Relaxed structures from a DFT study of MoCl5 adsorbed on bare Cu(111)

They can include metastable forms and reference structures, such as a clean host or a free molecule. Learned potentials proposed many of the starting structures, and made any amorphous part.

A slab (Cl5Cu64Mo, net moment 2.8 μB), relaxed in r2SCAN+rVV10 with the first 32 atoms held:
70
Lattice="10.07 0 0 -5.035 8.7209 0 0 0 27" pbc="T T F"
Cu 0 1.454 5
Cu 2.518 1.454 5
Cu 5.035 1.454 5
Cu 7.553 1.454 5
Cu -1.259 3.634 5
Cu 1.259 3.634 5
Cu 3.776 3.634 5
Cu 6.294 3.634 5
Cu -2.518 5.814 5
Cu 0 5.814 5
Cu 2.518 5.814 5
Cu 5.035 5.814 5
Cu -3.776 7.994 5
Cu -1.259 7.994 5
Cu 1.259 7.994 5
Cu 3.776 7.994 5
Cu 1.259 0.727 7.056
Cu 3.776 0.727 7.056
Cu 6.294 0.727 7.056
Cu 8.811 0.727 7.056
Cu 0 2.907 7.056
Cu 2.518 2.907 7.056
Cu 5.035 2.907 7.056
Cu 7.553 2.907 7.056
Cu -1.259 5.087 7.056
Cu 1.259 5.087 7.056
Cu 3.776 5.087 7.056
Cu 6.294 5.087 7.056
Cu -2.518 7.267 7.056
Cu 0 7.267 7.056
Cu 2.518 7.267 7.056
Cu 5.035 7.267 7.056
Cu 2.49 0.001 9.134
Cu 4.999 0.015 9.102
Cu 7.523 0.018 9.088
Cu 10.045 0.016 9.1
Cu 1.226 2.189 9.089
Cu 3.751 2.192 9.089
Cu 6.259 2.211 9.113
Cu 8.783 2.213 9.116
Cu -0.041 4.383 9.105
Cu 2.491 4.382 9.083
Cu 5.018 4.382 9.103
Cu 7.522 4.357 9.09
Cu -1.263 6.574 9.093
Cu 1.214 6.552 9.118
Cu 3.762 6.554 9.12
Cu 6.239 6.574 9.094
Cu -2.552 5.856 10.975
Cu -0.037 1.488 11.107
Cu 2.481 1.508 11.101
Cu 4.996 1.486 11.104
Cu 7.511 1.469 11.116
Cu 1.247 3.646 11.093
Cu 3.718 3.645 11.096
Cu 2.48 5.833 11.111
Cu 1.242 8.022 11.118
Cu 3.712 8.02 11.124
Cu -1.296 3.634 11.184
Cu 6.251 3.634 11.181
Cu -0.013 5.827 11.181
Cu 4.981 5.823 11.179
Cu -3.832 8.031 11.19
Cu -1.277 8.03 11.209
Cl -0.823 4.837 13.235
Cl 5.678 4.811 13.256
Cl -4.36 8.314 13.443
Mo -2.625 6.608 13.47
Cl -0.898 8.318 13.483
Cl -2.604 6.24 15.745

A slab (Cl5Cu64Mo, net moment 2.9 μB), relaxed in r2SCAN+rVV10 with the first 32 atoms held:
70
Lattice="10.07 0 0 -5.035 8.7209 0 0 0 27" pbc="T T F"
Cu 0 1.454 5
Cu 2.518 1.454 5
Cu 5.035 1.454 5
Cu 7.553 1.454 5
Cu -1.259 3.634 5
Cu 1.259 3.634 5
Cu 3.776 3.634 5
Cu 6.294 3.634 5
Cu -2.518 5.814 5
Cu 0 5.814 5
Cu 2.518 5.814 5
Cu 5.035 5.814 5
Cu -3.776 7.994 5
Cu -1.259 7.994 5
Cu 1.259 7.994 5
Cu 3.776 7.994 5
Cu 1.259 0.727 7.056
Cu 3.776 0.727 7.056
Cu 6.294 0.727 7.056
Cu 8.811 0.727 7.056
Cu 0 2.907 7.056
Cu 2.518 2.907 7.056
Cu 5.035 2.907 7.056
Cu 7.553 2.907 7.056
Cu -1.259 5.087 7.056
Cu 1.259 5.087 7.056
Cu 3.776 5.087 7.056
Cu 6.294 5.087 7.056
Cu -2.518 7.267 7.056
Cu 0 7.267 7.056
Cu 2.518 7.267 7.056
Cu 5.035 7.267 7.056
Cu 2.482 0.026 9.103
Cu 5.014 0.02 9.103
Cu 7.521 0.008 9.096
Cu 10.049 0.003 9.082
Cu 1.237 2.202 9.085
Cu 3.736 2.189 9.114
Cu 6.264 2.195 9.093
Cu 8.763 2.206 9.111
Cu -0.047 4.363 9.114
Cu 2.485 4.389 9.094
Cu 5.003 4.39 9.098
Cu 7.54 4.365 9.123
Cu 3.746 6.543 9.086
Cu -1.289 6.551 9.084
Cu 1.235 6.572 9.126
Cu 6.257 6.572 9.133
Cu -0.039 1.474 11.039
Cu 4.971 1.496 11.125
Cu 7.497 1.465 11.123
Cu 1.234 3.674 11.1
Cu 3.734 3.659 11.112
Cu 6.241 3.669 11.102
Cu -2.54 5.829 11.12
Cu -0.046 5.831 11.118
Cu 2.463 5.819 11.142
Cu -1.288 7.994 11.084
Cu 3.752 7.997 11.068
Cu 2.485 1.499 11.176
Cu 5.011 5.816 11.167
Cu -3.777 8.012 11.174
Cu 1.184 8.002 11.176
Cu -1.294 3.646 11.258
Cl 3.895 6.879 13.21
Cl 1.404 0.571 13.263
Cl 6.492 0.645 13.264
Mo 8.974 0.685 13.422
Cl -1.085 3.137 13.517
Cl 9.03 0.505 15.721

A slab (Cl5Cu64Mo, net moment 2.5 μB), relaxed in rev-vdW-DF2 with the first 32 atoms held:
70
Lattice="10.204 0 0 -5.102 8.8369 0 0 0 27.3591" pbc="T T F"
Cu 0 1.473 5.066
Cu 2.551 1.473 5.066
Cu 5.102 1.473 5.066
Cu 7.653 1.473 5.066
Cu -1.276 3.682 5.066
Cu 1.276 3.682 5.066
Cu 3.826 3.682 5.066
Cu 6.378 3.682 5.066
Cu -2.551 5.891 5.066
Cu 0 5.891 5.066
Cu 2.551 5.891 5.066
Cu 5.102 5.891 5.066
Cu -3.826 8.1 5.066
Cu -1.276 8.1 5.066
Cu 1.276 8.1 5.066
Cu 3.826 8.1 5.066
Cu 1.276 0.737 7.15
Cu 3.826 0.737 7.15
Cu 6.378 0.737 7.15
Cu 8.928 0.737 7.15
Cu 0 2.946 7.15
Cu 2.551 2.946 7.15
Cu 5.102 2.946 7.15
Cu 7.653 2.946 7.15
Cu -1.276 5.155 7.15
Cu 1.276 5.155 7.15
Cu 3.826 5.155 7.15
Cu 6.378 5.155 7.15
Cu -2.551 7.364 7.15
Cu 0 7.364 7.15
Cu 2.552 7.364 7.15
Cu 5.102 7.364 7.15
Cu 2.548 0.03 9.213
Cu 5.068 0.015 9.223
Cu 7.638 0.007 9.23
Cu 10.164 0.023 9.21
Cu 1.248 2.214 9.224
Cu 3.784 2.216 9.235
Cu 6.349 2.225 9.203
Cu 8.915 2.218 9.231
Cu -0.034 4.434 9.203
Cu 2.53 4.43 9.201
Cu 7.623 4.439 9.223
Cu 5.074 4.451 9.235
Cu 1.244 6.649 9.203
Cu 3.809 6.649 9.224
Cu 6.35 6.614 9.213
Cu -1.323 6.655 9.258
Cu -3.838 8.106 11.131
Cu 1.244 3.729 11.237
Cu -0.01 5.897 11.246
Cu 2.494 5.894 11.237
Cu -0.047 1.502 11.325
Cu 2.516 1.521 11.329
Cu 5.079 1.513 11.264
Cu 7.61 1.497 11.267
Cu -1.304 3.693 11.25
Cu 3.79 3.702 11.262
Cu 6.331 3.68 11.265
Cu 5.042 5.897 11.328
Cu 1.25 8.119 11.25
Cu 3.777 8.126 11.324
Cu -2.583 5.886 11.355
Cu -1.288 8.129 11.357
Cl 1.26 1.33 13.426
Cl 4.571 7.073 13.426
Mo -3.208 7.735 13.621
Cl -2.593 5.405 13.661
Cl -0.882 8.361 13.664
Cl -3.563 7.938 15.887

A slab (Cl5Cu64Mo, net moment 2.7 μB), relaxed in vdW-DF2 with the first 32 atoms held:
70
Lattice="10.6168 0 0 -5.3084 9.1944 0 0 0 28.4661" pbc="T T F"
Cu 0 1.533 5.271
Cu 2.655 1.533 5.271
Cu 5.308 1.533 5.271
Cu 7.963 1.533 5.271
Cu -1.327 3.831 5.271
Cu 1.327 3.831 5.271
Cu 3.981 3.831 5.271
Cu 6.636 3.831 5.271
Cu -2.655 6.13 5.271
Cu 0 6.13 5.271
Cu 2.655 6.13 5.271
Cu 5.308 6.13 5.271
Cu -3.981 8.428 5.271
Cu -1.327 8.428 5.271
Cu 1.327 8.428 5.271
Cu 3.981 8.428 5.271
Cu 1.327 0.766 7.439
Cu 3.981 0.766 7.439
Cu 6.636 0.766 7.439
Cu 9.289 0.766 7.439
Cu 0 3.065 7.439
Cu 2.655 3.065 7.439
Cu 5.308 3.065 7.439
Cu 7.963 3.065 7.439
Cu -1.327 5.363 7.439
Cu 1.327 5.363 7.439
Cu 3.981 5.363 7.439
Cu 6.636 5.363 7.439
Cu -2.655 7.662 7.439
Cu 0 7.662 7.439
Cu 2.655 7.662 7.439
Cu 5.308 7.662 7.439
Cu 2.658 0.025 9.591
Cu 5.278 0.008 9.596
Cu 7.965 0.001 9.596
Cu 10.596 0.012 9.602
Cu 1.304 2.299 9.595
Cu 3.947 2.301 9.595
Cu 6.619 2.308 9.559
Cu 9.29 2.296 9.596
Cu -0.03 4.611 9.562
Cu 2.642 4.604 9.561
Cu 5.289 4.626 9.595
Cu 7.94 4.62 9.596
Cu -1.378 6.925 9.65
Cu 1.301 6.915 9.562
Cu 3.97 6.916 9.595
Cu 6.616 6.88 9.591
Cu -3.94 8.405 11.61
Cu 5.306 1.575 11.709
Cu 7.929 1.552 11.724
Cu -1.34 3.829 11.691
Cu 3.956 3.846 11.714
Cu 6.597 3.812 11.709
Cu 1.304 3.888 11.679
Cu 0.003 6.128 11.697
Cu 2.594 6.122 11.679
Cu 1.322 8.441 11.691
Cu -0.047 1.561 11.778
Cu 2.644 1.603 11.755
Cu -2.668 6.092 11.837
Cu 5.243 6.103 11.755
Cu -1.301 8.459 11.837
Cu 3.933 8.455 11.778
Cl 1.245 1.405 13.999
Cl 4.713 7.414 13.999
Cl -2.793 5.746 14.292
Cl -1.065 8.739 14.292
Mo -3.442 8.116 14.364
Cl -3.899 8.38 16.639
